Relaxed structures from a DFT study of B on C's site next to B on C's site in SiC (F-43m)

They can include metastable forms and reference structures, such as a clean host or a free molecule. Learned potentials proposed many of the starting structures, and made any amorphous part.

A periodic cell (B2C126Si128, charge -1, net moment 1 μB), relaxed in DD-r2SCAN (15.3% exact exchange):
256
Lattice="-8.6887 8.6887 8.6887 8.6887 -8.6887 8.6887 8.6887 8.6887 -8.6887" pbc="T T T"
Si 8.693 6.563 -6.521
C 7.606 5.433 -5.434
C 5.432 7.603 -5.433
C 5.426 11.949 -5.427
Si 6.521 6.517 -4.35
Si 4.345 8.687 -4.347
Si 4.334 13.03 -4.333
C 3.26 3.263 -3.261
C 7.605 3.26 -3.261
C 5.433 5.432 -3.261
C 9.778 5.43 -3.263
C 3.259 7.599 -3.261
C 7.605 7.603 -3.26
C 5.431 9.771 -3.259
Si 4.347 2.178 -2.175
Si 8.692 2.175 -2.174
Si 13.033 2.171 -2.171
Si 2.173 4.347 -2.173
Si 6.52 4.346 -2.176
Si 10.862 4.344 -2.177
Si 4.346 6.516 -2.174
Si 8.692 6.515 -2.178
Si 6.518 8.687 -2.173
Si 4.342 10.86 -2.17
C 3.26 1.099 -1.088
C 7.609 1.095 -1.086
C 11.946 1.085 -1.084
C 1.085 3.263 -1.086
C 5.433 3.263 -1.088
C 9.777 3.26 -1.087
C 3.259 5.432 -1.087
C 7.606 5.431 -1.089
C 11.945 5.429 -1.087
C 1.085 7.6 -1.086
C 5.433 7.599 -1.088
C 3.259 9.766 -1.088
C 5.451 11.918 -1.08
B 3.234 14.079 -1.063
Si 4.358 0.025 0.005
Si 8.687 0 0.001
Si 13.034 0 0
Si 2.172 2.178 0
Si 6.523 2.181 0
Si 10.86 2.173 0
Si -0.001 4.347 0.002
Si 4.344 4.347 -0.002
Si 8.692 4.346 -0.001
Si 13.029 4.346 0.001
Si 2.172 6.518 0
Si 6.519 6.515 -0.002
Si 10.86 6.514 0
Si 4.347 8.686 0
Si 6.525 10.846 0.002
Si 2.172 10.857 0
Si 4.363 12.992 0.041
C 7.602 -1.085 1.087
C 16.275 -1.058 1.08
C 3.282 -1.025 1.11
C 1.083 1.099 1.089
C 5.442 1.105 1.09
C 9.774 1.085 1.085
C 14.111 1.095 1.086
C -1.09 3.263 1.088
C 3.258 3.263 1.086
C 7.606 3.263 1.085
C 11.943 3.26 1.088
C 1.085 5.432 1.087
C 5.429 5.431 1.083
C 9.776 5.429 1.087
C -1.09 7.599 1.088
C 3.258 7.6 1.087
C 7.608 7.596 1.086
C 1.084 9.766 1.088
C 5.445 9.754 1.091
C 3.289 11.879 1.118
B 1.109 14.079 1.063
Si 2.176 0.025 2.186
Si 6.515 0.002 2.172
Si 10.861 -0.006 2.167
Si 15.199 0.01 2.17
Si -0.003 2.178 2.175
Si 4.346 2.18 2.175
Si 8.688 2.171 2.171
Si 13.028 2.175 2.174
Si -2.177 4.346 2.177
Si 2.17 4.347 2.173
Si 6.514 4.347 2.169
Si 10.858 4.344 2.177
Si -0.003 6.516 2.175
Si 4.344 6.516 2.172
Si 8.69 6.514 2.174
Si -2.175 8.687 2.174
Si 2.171 8.686 2.175
Si 6.523 8.679 2.174
Si 4.358 10.828 2.187
Si 0.001 10.86 2.17
Si -2.161 13.03 2.163
Si 2.213 12.992 2.192
C 11.945 1.076 3.249
C 3.284 -3.264 3.28
C 7.609 -3.26 3.265
C 1.092 -1.058 3.274
C 5.431 -1.083 3.26
C 9.775 -1.093 3.252
C -1.089 1.092 3.26
C 3.261 1.105 3.27
C 7.602 1.084 3.256
C 1.083 3.263 3.262
C 5.429 3.263 3.258
C 9.771 3.253 3.256
C -1.089 5.432 3.261
C 3.255 5.431 3.258
C 7.595 5.429 3.251
C 11.943 5.43 3.264
C -3.262 7.603 3.26
C 1.084 7.599 3.261
C 5.432 7.598 3.26
C -1.088 9.771 3.259
C 3.262 9.754 3.273
C -3.256 11.949 3.255
C 1.092 11.918 3.28
C 5.438 11.937 3.266
Si 8.691 -4.342 4.346
Si 2.178 -2.174 4.336
Si 6.515 -2.174 4.344
Si 10.862 -2.173 4.341
Si 4.343 0.002 4.344
Si 8.686 -0.01 4.337
Si -2.176 2.174 4.348
Si 6.513 2.169 4.341
Si 10.858 2.157 4.336
Si -0.005 4.346 4.349
Si 4.341 4.347 4.343
Si 8.677 4.341 4.338
Si -2.178 6.517 4.35
Si 2.17 6.515 4.348
Si 6.517 6.515 4.345
Si -0.002 8.687 4.347
Si -2.17 10.863 4.341
Si -4.341 13.034 4.34
Si 0.009 13.03 4.333
Si 4.355 -4.347 4.351
Si 0.002 0.01 4.351
Si 2.171 2.181 4.351
Si 10.854 6.515 4.353
Si 4.345 8.679 4.352
Si 2.174 10.846 4.353
C 7.603 -5.426 5.431
C 5.437 -3.26 5.438
C 9.777 -3.258 5.431
C 3.258 -1.085 5.43
C 7.6 -1.091 5.429
C 1.086 1.095 5.438
C 5.427 1.084 5.43
C 9.77 1.065 5.416
C 7.594 3.248 5.423
C 11.94 3.229 5.409
C -1.09 3.26 5.434
C 3.256 3.263 5.435
C -3.263 5.433 5.435
C 1.083 5.431 5.434
C 5.423 5.429 5.424
C 9.747 5.425 5.409
C -1.088 7.603 5.434
C 3.257 7.596 5.437
C 7.6 7.606 5.429
C -3.257 9.78 5.429
C 1.086 9.764 5.44
C 5.43 9.773 5.433
C 3.261 11.942 5.433
Si 8.686 -6.509 6.514
Si 6.517 -4.342 6.52
Si 4.342 -2.175 6.515
Si 8.688 -2.172 6.517
Si 2.172 0 6.515
Si 6.508 -0.01 6.515
Si 10.86 -0.002 6.514
Si 8.674 2.14 6.502
Si -0.002 2.175 6.521
Si 4.342 2.171 6.516
Si -2.184 4.342 6.526
Si 2.171 4.346 6.52
Si 6.509 4.341 6.506
Si 10.819 4.304 6.497
Si -0.006 6.515 6.521
Si 4.346 6.514 6.518
Si 8.689 6.515 6.517
Si -4.35 6.563 6.521
Si -2.167 8.699 6.519
Si 2.171 8.683 6.522
Si 6.516 8.69 6.517
C 7.59 -7.583 7.599
C 5.426 -5.425 7.604
C 7.603 -3.258 7.606
C 1.089 -1.09 7.601
C 5.424 -1.093 7.603
C -1.077 1.076 7.604
C 3.256 1.085 7.603
C 7.587 1.065 7.598
C 9.743 3.19 7.571
C 1.084 3.26 7.606
C 5.427 3.253 7.599
C -1.092 5.43 7.606
C 3.259 5.429 7.604
C 7.581 5.425 7.576
C -3.243 7.631 7.609
C 1.084 7.599 7.606
C 5.43 7.603 7.602
Si 8.669 4.304 8.648
Si 8.674 -8.663 8.684
Si 6.509 -6.508 8.689
Si 6.513 -2.173 8.691
Si 0.005 -0.006 8.688
Si 4.338 -0.006 8.69
Si 8.685 -0.002 8.689
Si 2.172 2.173 8.689
Si 6.507 2.157 8.687
Si -0.005 4.344 8.691
Si 4.348 4.344 8.687
Si -2.181 6.515 8.695
Si 2.172 6.514 8.689
Si 6.525 6.515 8.683
Si -6.517 6.647 8.689
C 5.426 -3.258 9.778
C 3.254 -1.09 9.777
C 1.087 1.085 9.775
C 5.42 1.076 9.774
C 7.58 3.229 9.769
C -1.084 3.253 9.778
C 3.259 3.26 9.772
C -3.238 5.425 9.802
C 1.084 5.429 9.773
C 5.435 5.43 9.771
C 3.259 7.599 9.771
Si 4.34 -2.174 10.867
Si 2.171 0 10.863
Si 0.001 2.171 10.861
Si 4.345 2.175 10.857
Si -2.166 4.341 10.872
Si 2.173 4.346 10.857
Si -4.346 6.515 10.86
Si -0.002 6.514 10.859
Si 4.349 6.515 10.857
C 1.085 -1.085 11.947
C -1.084 1.084 11.948
C 3.258 1.095 11.94
C 1.087 3.263 11.943
C 3.26 5.431 11.943
Si 0 0.002 13.034
Si 4.341 0.01 13.027
Si -2.169 2.169 13.036
Si 2.172 2.181 13.026
C 3.251 -1.058 14.103
C 1.082 1.105 14.108
Si 2.167 0.025 15.191
C 1.061 -1.025 16.267

A periodic cell (B2C126Si128, charge +1, net moment 1 μB), relaxed in r2SCAN:
256
Lattice="-8.7134 8.7134 8.7134 8.7134 -8.7134 8.7134 8.7134 8.7134 -8.7134" pbc="T T T"
Si 8.715 6.605 -6.539
C 5.452 7.622 -5.453
C 5.441 11.983 -5.441
Si 6.545 6.542 -4.367
Si 6.53 10.895 -4.352
C 3.271 3.275 -3.272
C 11.985 3.261 -3.263
C 5.458 5.446 -3.28
C 9.808 5.444 -3.271
C 3.271 7.62 -3.272
C 7.632 7.622 -3.274
C 5.447 9.798 -3.268
Si 4.36 2.193 -2.182
Si 8.717 2.179 -2.18
Si 13.072 2.175 -2.173
Si 2.181 4.362 -2.18
Si 6.542 4.36 -2.183
Si 10.895 4.353 -2.178
Si 4.362 6.536 -2.184
Si 8.719 6.532 -2.18
Si 6.537 8.71 -2.178
Si 4.353 10.885 -2.173
C 3.269 1.106 -1.091
C 7.626 1.094 -1.087
C 11.981 1.087 -1.087
C 1.089 3.276 -1.089
C 5.45 3.275 -1.093
C 9.804 3.267 -1.09
C 3.271 5.448 -1.093
C 7.629 5.446 -1.092
C 11.979 5.444 -1.089
C 1.088 7.621 -1.089
C 5.45 7.62 -1.092
C 3.269 9.792 -1.09
C 7.633 9.791 -1.09
C 5.466 11.951 -1.08
B 3.173 14.068 -0.992
Si 4.376 0.046 0.005
Si 8.714 -0.001 0.001
Si 13.069 -0.001 -0.001
Si 2.178 2.195 0
Si 6.542 2.192 -0.002
Si 10.891 2.176 0
Si -0.002 4.362 0.003
Si 4.358 4.362 -0.002
Si 8.717 4.358 -0.002
Si 13.066 4.358 0.002
Si 2.178 6.536 0.001
Si 6.538 6.533 -0.002
Si 10.891 6.532 0
Si 4.361 8.705 0.001
Si 2.18 10.875 0.002
Si 6.55 10.871 0.009
Si 4.407 13.015 0.069
B 1.186 14.068 0.996
C 7.624 -1.088 1.091
C 16.335 -1.071 1.07
C 3.298 -1.021 1.121
C 1.087 1.106 1.091
C 5.458 1.112 1.095
C 9.802 1.087 1.088
C 14.157 1.094 1.088
C -1.094 3.275 1.093
C 3.267 3.276 1.09
C 7.628 3.273 1.088
C 11.979 3.267 1.09
C 1.085 5.448 1.093
C 5.445 5.447 1.086
C 9.804 5.444 1.09
C -1.094 7.62 1.093
C 3.268 7.621 1.09
C 7.63 7.618 1.088
C 1.087 9.792 1.092
C 5.461 9.78 1.094
C 3.301 11.905 1.123
Si 4.365 -2.182 2.188
Si 2.182 0.046 2.198
Si 6.536 0.002 2.178
Si 10.891 -0.007 2.172
Si 15.24 0.012 2.179
Si -0.005 2.193 2.183
Si 4.359 2.194 2.181
Si 8.711 2.176 2.173
Si 13.065 2.179 2.18
Si 2.175 4.362 2.18
Si 6.531 4.36 2.173
Si 10.888 4.353 2.178
Si -0.006 6.536 2.185
Si 4.356 6.534 2.179
Si 8.714 6.531 2.178
Si 2.179 8.705 2.183
Si 6.545 8.7 2.183
Si 4.385 10.847 2.207
Si 0.004 10.885 2.175
Si 2.247 13.015 2.23
C -1.057 14.153 3.235
C 3.301 -3.274 3.295
C 7.633 -3.268 3.277
C 1.108 -1.073 3.269
C 5.448 -1.085 3.27
C 9.804 -1.095 3.262
C -1.089 1.092 3.267
C 3.273 1.112 3.281
C 7.623 1.087 3.265
C 11.982 1.078 3.259
C 1.085 3.275 3.272
C 5.445 3.274 3.267
C 9.798 3.262 3.264
C -1.103 5.446 3.281
C 3.263 5.447 3.267
C 7.615 5.445 3.258
C 11.975 5.445 3.272
C -3.276 7.622 3.275
C 1.085 7.62 3.273
C 5.447 7.619 3.269
C -1.091 9.798 3.269
C 3.271 9.78 3.284
C -3.263 11.983 3.264
C 1.098 11.951 3.288
Si 8.708 -0.013 4.347
Si 6.526 2.173 4.349
Si 10.883 2.158 4.341
Si 8.693 4.35 4.338
Si 4.377 -4.364 4.375
Si 8.719 -4.354 4.361
Si 2.19 -2.184 4.36
Si 6.537 -2.181 4.359
Si 10.893 -2.181 4.354
Si -0.001 0.012 4.364
Si 4.356 0.002 4.358
Si 13.07 -0.003 4.355
Si 2.176 2.192 4.365
Si 13.053 4.35 4.361
Si -0.005 4.359 4.365
Si 4.35 4.36 4.354
Si -2.19 6.542 4.368
Si 2.176 6.533 4.361
Si 6.532 6.533 4.355
Si 10.879 6.53 4.353
Si -0.001 8.71 4.359
Si 4.361 8.7 4.368
Si -2.174 10.895 4.353
Si 2.187 10.871 4.373
Si 0.017 13.063 4.352
C 7.625 -5.44 5.447
C 9.806 -3.266 5.447
C 3.269 -1.088 5.446
C 7.623 -1.093 5.445
C 1.091 1.094 5.448
C 5.443 1.087 5.446
C 9.799 1.07 5.433
C 11.973 3.239 5.427
C 3.265 3.273 5.45
C 7.614 3.258 5.436
C 5.436 5.445 5.437
C 9.769 5.44 5.419
C 7.621 7.629 5.443
C -3.269 9.805 5.447
C 5.446 9.8 5.449
C -1.085 11.983 5.441
C 5.455 -3.268 5.456
C -1.095 3.269 5.451
C -3.301 5.44 5.479
C 1.085 5.446 5.451
C -1.097 7.622 5.454
C 3.266 7.618 5.453
C 1.088 9.791 5.456
Si 8.71 -6.52 6.533
Si 6.538 -4.354 6.541
Si 4.356 -2.182 6.536
Si 8.713 -2.18 6.536
Si 2.179 -0.001 6.536
Si 6.525 -0.013 6.531
Si 10.891 -0.008 6.532
Si 8.685 2.137 6.508
Si -0.002 2.179 6.54
Si 4.351 2.176 6.534
Si 10.824 4.304 6.481
Si 2.176 4.358 6.539
Si 6.515 4.35 6.515
Si -0.002 6.532 6.541
Si 4.355 6.532 6.536
Si 8.703 6.533 6.526
Si -4.362 6.605 6.537
Si -2.171 8.725 6.534
Si 2.179 8.706 6.542
Si 6.533 8.716 6.536
Si -2.184 4.349 6.553
C 7.61 -7.601 7.619
C 5.442 -5.441 7.626
C 7.625 -3.266 7.628
C 1.092 -1.093 7.622
C 5.44 -1.095 7.626
C 3.265 1.087 7.624
C 7.61 1.07 7.622
C 9.774 3.199 7.596
C 1.088 3.267 7.626
C 5.441 3.262 7.62
C -1.094 5.444 7.63
C 3.267 5.444 7.626
C 7.597 5.44 7.591
C -3.267 7.641 7.644
C 1.087 7.62 7.628
C 5.445 7.625 7.623
Si 8.658 4.304 8.646
Si 8.692 -8.666 8.708
Si 6.526 -6.521 8.715
Si 6.531 -2.181 8.716
Si 0.006 -0.007 8.714
Si 4.35 -0.007 8.713
Si 8.71 -0.008 8.714
Si 2.178 2.176 8.714
Si 6.519 2.158 8.706
Si -0.001 4.353 8.718
Si 4.356 4.353 8.71
Si -2.176 6.529 8.726
Si 2.178 6.532 8.714
Si 6.53 6.53 8.701
Si -6.538 6.754 8.711
C 5.441 -3.267 9.806
C 3.264 -1.093 9.805
C 1.091 1.087 9.803
C 5.436 1.078 9.804
C 7.604 3.239 9.796
C -1.085 3.261 9.807
C 3.268 3.267 9.801
C -3.241 5.439 9.837
C 1.088 5.444 9.801
C 5.449 5.445 9.798
C 3.269 7.621 9.799
Si 6.527 -4.354 10.896
Si 4.351 -2.181 10.893
Si 2.177 -0.001 10.891
Si 6.533 -0.003 10.892
Si 0.005 2.175 10.894
Si 4.357 2.179 10.888
Si -2.16 4.349 10.913
Si 6.538 4.35 10.875
Si 2.179 4.358 10.889
Si 0 6.531 10.892
Si 4.358 6.533 10.886
C 1.087 -1.088 11.981
C -1.086 1.087 11.982
C 3.265 1.094 11.979
C -3.257 3.256 11.992
C 1.09 3.273 11.977
C 3.27 5.446 11.977
Si 0 0.003 13.069
Si 4.356 0.012 13.062
Si -2.17 2.173 13.079
Si 2.18 2.192 13.062
Si 4.361 4.36 13.063
C 1.083 1.113 14.146
C 3.248 -1.071 14.157
Si 2.172 0.047 15.228
C 1.057 -1.018 16.306

A periodic cell (B2C126Si128), relaxed in r2SCAN:
256
Lattice="-8.7134 8.7134 8.7134 8.7134 -8.7134 8.7134 8.7134 8.7134 -8.7134" pbc="T T T"
Si 8.743 6.608 -6.565
C 5.454 7.623 -5.455
C 5.437 11.984 -5.436
Si 6.554 6.54 -4.377
Si 6.529 10.895 -4.351
C 5.462 5.447 -3.285
C 9.808 5.445 -3.275
C 7.633 7.623 -3.276
C 5.446 9.797 -3.268
Si 4.361 2.194 -2.183
Si 8.718 2.18 -2.181
Si 13.069 2.176 -2.176
Si 2.18 4.363 -2.182
Si 6.545 4.36 -2.186
Si 10.894 4.354 -2.182
Si 4.365 6.534 -2.187
Si 8.72 6.533 -2.184
Si 6.538 8.709 -2.181
Si 4.351 10.883 -2.173
C 3.269 1.112 -1.091
C 7.627 1.097 -1.088
C 11.98 1.087 -1.087
C 5.452 3.277 -1.094
C 9.804 3.268 -1.091
C 3.271 5.448 -1.094
C 7.63 5.446 -1.094
C 11.977 5.444 -1.09
C 5.452 7.617 -1.094
C 3.269 9.785 -1.091
C 7.632 9.79 -1.089
C 5.46 11.948 -1.077
B 3.165 14.078 -0.987
Si 8.711 0 0.001
Si 13.07 0 0
Si 4.377 0.052 0.009
Si 2.177 2.198 0
Si 6.544 2.194 -0.001
Si 10.891 2.177 0
Si -0.005 4.363 0.003
Si 4.359 4.363 -0.003
Si 8.718 4.359 -0.001
Si 13.063 4.359 0.002
Si 2.177 6.535 0
Si 6.54 6.532 -0.002
Si 10.891 6.532 0
Si 4.361 8.703 0
Si 8.719 8.706 0
Si 2.177 10.869 0
Si 6.544 10.87 0.007
Si 4.384 13.01 0.066
B 1.19 14.078 0.988
C 7.621 -1.088 1.09
C 16.334 -1.063 1.07
C 3.298 -1.006 1.121
C 1.086 1.112 1.092
C 5.46 1.118 1.096
C 9.801 1.087 1.088
C 14.154 1.097 1.089
C 3.267 3.278 1.091
C 7.629 3.275 1.089
C 11.977 3.268 1.092
C 1.083 5.448 1.095
C 5.446 5.447 1.087
C 9.805 5.444 1.091
C 3.268 7.618 1.091
C 7.632 7.615 1.089
C 1.085 9.785 1.092
C 5.463 9.773 1.095
C 3.303 11.888 1.126
Si 4.36 -2.18 2.183
Si 6.535 0.004 2.179
Si 10.891 -0.008 2.172
Si 15.244 0.013 2.175
Si 2.186 0.052 2.2
Si -0.006 2.194 2.184
Si 4.36 2.197 2.183
Si 8.712 2.176 2.177
Si 13.064 2.18 2.182
Si 2.174 4.363 2.182
Si 6.534 4.36 2.176
Si 10.887 4.354 2.183
Si -0.01 6.534 2.188
Si 4.357 6.533 2.181
Si 8.715 6.531 2.181
Si 2.177 8.703 2.184
Si 6.545 8.698 2.182
Si 4.378 10.84 2.201
Si 0.003 10.883 2.174
Si 2.243 13.01 2.207
C -1.049 14.158 3.226
C 3.296 -3.275 3.287
C 7.629 -3.269 3.273
C 1.107 -1.062 3.27
C 5.445 -1.084 3.268
C 9.802 -1.098 3.259
C -1.09 1.095 3.268
C 3.273 1.118 3.283
C 7.623 1.086 3.265
C 11.98 1.077 3.259
C 1.083 3.277 3.275
C 5.446 3.275 3.269
C 9.798 3.26 3.266
C -1.108 5.447 3.285
C 3.264 5.447 3.27
C 7.618 5.444 3.262
C 11.973 5.445 3.276
C -3.278 7.623 3.277
C 1.083 7.617 3.275
C 5.449 7.617 3.272
C -1.092 9.797 3.269
C 3.271 9.773 3.287
C 1.1 11.948 3.283
C -3.259 11.984 3.26
C 5.452 11.966 3.276
Si 8.709 -0.016 4.346
Si 10.884 2.156 4.347
Si 8.697 4.349 4.348
Si 0.021 13.064 4.342
Si 4.37 -4.364 4.367
Si 8.715 -4.353 4.357
Si 2.189 -2.183 4.351
Si 6.532 -2.181 4.356
Si 10.893 -2.181 4.351
Si 0.003 0.013 4.361
Si 4.355 0.004 4.358
Si 13.072 -0.005 4.353
Si 2.176 2.194 4.368
Si 6.529 2.173 4.353
Si -0.01 4.36 4.368
Si 4.353 4.36 4.357
Si 13.047 4.35 4.372
Si -2.2 6.54 4.378
Si 2.175 6.532 4.364
Si 6.535 6.532 4.359
Si 10.879 6.531 4.363
Si -0.004 8.709 4.362
Si 4.359 8.698 4.368
Si -2.174 10.895 4.352
Si 2.184 10.87 4.368
C 7.622 -5.438 5.445
C 11.985 -5.436 5.439
C 9.804 -3.266 5.445
C 3.267 -1.088 5.444
C 7.619 -1.097 5.442
C 11.985 -1.096 5.439
C 5.442 1.086 5.446
C 9.796 1.059 5.428
C 11.968 3.235 5.431
C 7.615 3.253 5.439
C 5.439 5.444 5.441
C 9.772 5.438 5.427
C 7.623 7.629 5.446
C -3.268 9.809 5.446
C 5.445 9.8 5.449
C -1.083 11.984 5.437
C 3.269 11.974 5.448
C 5.45 -3.269 5.452
C 1.089 1.097 5.45
C -1.1 3.271 5.454
C 3.266 3.275 5.453
C -3.31 5.444 5.488
C 1.083 5.446 5.454
C -1.099 7.623 5.456
C 3.266 7.615 5.456
C 1.088 9.79 5.455
Si 8.708 -6.517 6.531
Si 6.534 -4.353 6.538
Si 4.352 -2.183 6.534
Si 8.711 -2.18 6.534
Si 2.178 0 6.534
Si 6.523 -0.016 6.532
Si 10.891 -0.011 6.53
Si 8.69 2.126 6.513
Si -0.004 2.18 6.541
Si 4.353 2.176 6.535
Si 6.524 4.349 6.521
Si 10.825 4.296 6.507
Si 2.176 4.359 6.541
Si -0.007 6.532 6.543
Si 4.357 6.531 6.539
Si 8.708 6.534 6.531
Si -2.176 8.726 6.54
Si 2.177 8.706 6.542
Si 6.533 8.717 6.536
Si -2.194 4.35 6.557
Si -4.388 6.608 6.566
C 7.608 -7.595 7.618
C 5.438 -5.439 7.625
C 9.8 -5.435 7.624
C 7.621 -3.266 7.628
C 1.092 -1.093 7.622
C 5.436 -1.098 7.625
C 9.8 -1.095 7.624
C 3.265 1.087 7.625
C 7.604 1.059 7.62
C 9.765 3.174 7.588
C 1.086 3.268 7.628
C 5.443 3.26 7.622
C -1.099 5.445 7.631
C 3.268 5.444 7.628
C 7.604 5.438 7.595
C 1.085 7.62 7.629
C 5.447 7.625 7.624
C -3.266 7.651 7.644
Si 8.684 4.297 8.648
Si 8.691 -8.661 8.705
Si 6.523 -6.519 8.715
Si 6.527 -2.181 8.716
Si 4.349 -0.008 8.714
Si 8.707 -0.011 8.714
Si 2.177 2.177 8.714
Si 6.523 2.156 8.707
Si -0.005 4.354 8.717
Si 4.36 4.354 8.711
Si -2.186 6.531 8.726
Si 2.177 6.532 8.714
Si 6.54 6.531 8.702
Si -6.536 6.771 8.714
C 7.616 -5.436 9.808
C 5.437 -3.267 9.808
C 3.262 -1.093 9.806
C 7.616 -1.096 9.808
C 1.09 1.087 9.803
C 5.436 1.077 9.803
C 7.608 3.235 9.791
C -1.089 3.26 9.806
C 3.268 3.268 9.8
C -3.249 5.438 9.832
C 1.087 5.444 9.8
C 5.453 5.445 9.796
C 3.269 7.62 9.799
Si 6.523 -4.353 10.901
Si 4.348 -2.181 10.898
Si 2.176 0 10.893
Si 6.529 -0.004 10.895
Si 0.001 2.176 10.893
Si 4.358 2.18 10.887
Si -2.17 4.349 10.907
Si 2.179 4.359 10.886
Si 6.549 4.35 10.87
Si -0.003 6.531 10.889
Si 4.362 6.532 10.884
C 1.088 -1.088 11.984
C -1.087 1.086 11.982
C 3.266 1.097 11.978
C 1.089 3.275 11.975
C 3.271 5.446 11.974
Si -0.001 0.004 13.07
Si 4.351 0.013 13.067
Si -2.175 2.173 13.075
Si 2.178 2.194 13.06
Si 4.364 4.36 13.06
C 1.082 1.118 14.144
C 3.247 -1.063 14.157
Si 2.169 0.052 15.228
C 1.057 -1.006 16.307
